Relaxed structures: AgInSe2O8

In AgInSe2O8, every In atom was replaced by Al, Ga or Tl. Each began in the structure of AgInSe2O8, and the atoms and the lattice relaxed within its symmetry.

AgTlSe2O8 (C2/m), relaxed in PBEsol (doubtful: two programs disagree under PBEsol):
{"group": "C2/m", "cell": {"a": 8.599, "b": 5.701, "c": 7.434, "beta": 91.12}, "sites": [["Ag", "2a", 0, 0, 0], ["O", "4i", 0.2416, 0.5, 0.542], ["O", "4i", 0.248, 0.5, 0.9203], ["O", "8j", 0.0286, 0.2606, 0.7314], ["Se", "4i", 0.1448, 0.5, 0.7344], ["Tl", "2c", 0, 0, 0.5]]}

AgGaSe2O8 (C2/m), held on the lattice of AgInSe2O8, relaxed in r2SCAN:
{"group": "C2/m", "cell": {"a": 8.429, "b": 5.608, "c": 7.414, "beta": 90.73}, "sites": [["Ag", "2a", 0, 0, 0], ["Ga", "2c", 0, 0, 0.5], ["O", "4i", 0.2267, 0.5, 0.0941], ["O", "4i", 0.2271, 0, 0.5374], ["O", "8j", 0.0295, 0.2578, 0.3086], ["Se", "4i", 0.1455, 0.5, 0.2902]]}

AgGaSe2O8 (C2/m), held on the lattice of AgInSe2O8, relaxed in PBEsol:
{"group": "C2/m", "cell": {"a": 8.514, "b": 5.616, "c": 7.399, "beta": 91.27}, "sites": [["Ag", "2a", 0, 0, 0], ["Ga", "2c", 0, 0, 0.5], ["O", "4i", 0.2256, 0, 0.4661], ["O", "4i", 0.2422, 0.5, 0.9063], ["O", "8j", 0.0359, 0.2571, 0.6933], ["Se", "4i", 0.1535, 0.5, 0.709]]}
